Relaxed structures from a DFT study of rutile TiO2; (001) film at +0.5% biaxial strain

They can include metastable forms, forms that only their symmetry keeps from distorting, and reference structures, such as a clean host or a free molecule. Many lattices were held, and may come from another functional. Learned potentials proposed many of the starting structures, and made any amorphous part.

A crystal, started in the rutile structure (TiO2), relaxed in PBEsol while clamped as a (001) film:
{"group": "P4_2/mnm", "cell": {"a": 4.616, "c": 2.929}, "sites": [["O", "4f", 0.1953, 0.1953, 0], ["Ti", "2b", 0, 0, 0.5]]}

A crystal, started in the rutile structure (TiO2), relaxed in PBEsol while clamped as a (001) film:
{"group": "Imma", "cell": {"a": 6.528, "b": 11.72, "c": 6.528}, "sites": [["O", "4e", 0, 0.25, 0.1946], ["O", "4e", 0, 0.25, 0.8044], ["O", "8h", 0, 0.0003, 0.1953], ["O", "16j", 0.1953, 0.125, 0.5001], ["Ti", "4b", 0, 0, 0.5], ["Ti", "4e", 0, 0.25, 0.4891], ["Ti", "8h", 0, 0.1249, 0.9929]]}

A crystal, started in the rutile structure (TiO2), relaxed in PBEsol while clamped as a (001) film:
{"group": "I2_12_12_1", "cell": {"a": 6.528, "b": 6.528, "c": 11.725}, "sites": [["O", "4a", 0.0544, 0.5, 0.25], ["O", "4a", 0.0555, 0.5, 0.75], ["O", "8d", 0.0547, 0.4998, 0.5003], ["O", "8d", 0.2498, 0.1948, 0.1249], ["O", "8d", 0.2499, 0.1956, 0.3747], ["Ti", "4a", 0.2384, 0, 0.75], ["Ti", "4b", 0.25, 0.011, 0.5], ["Ti", "8d", 0.2424, 0.4916, 0.1249]]}

A crystal, started in the rutile structure (TiO2), relaxed in r2SCAN+rVV10 while clamped as a (001) film:
{"group": "I2_12_12_1", "cell": {"a": 6.515, "b": 6.515, "c": 11.767}, "sites": [["O", "4a", 0.0544, 0.5, 0.25], ["O", "4a", 0.0548, 0.5, 0.75], ["O", "8d", 0.0546, 0.5, 0.5001], ["O", "8d", 0.25, 0.1952, 0.125], ["O", "8d", 0.25, 0.1956, 0.3749], ["Ti", "4a", 0.2453, 0, 0.75], ["Ti", "4b", 0.25, 0.0044, 0.5], ["Ti", "8d", 0.2469, 0.4967, 0.125]]}

A crystal, started in the rutile structure (TiO2), relaxed in LDA while clamped as a (001) film:
{"group": "P4_2/mnm", "cell": {"a": 4.574, "c": 2.91}, "sites": [["O", "4f", 0.1958, 0.1958, 0], ["Ti", "2b", 0, 0, 0.5]]}
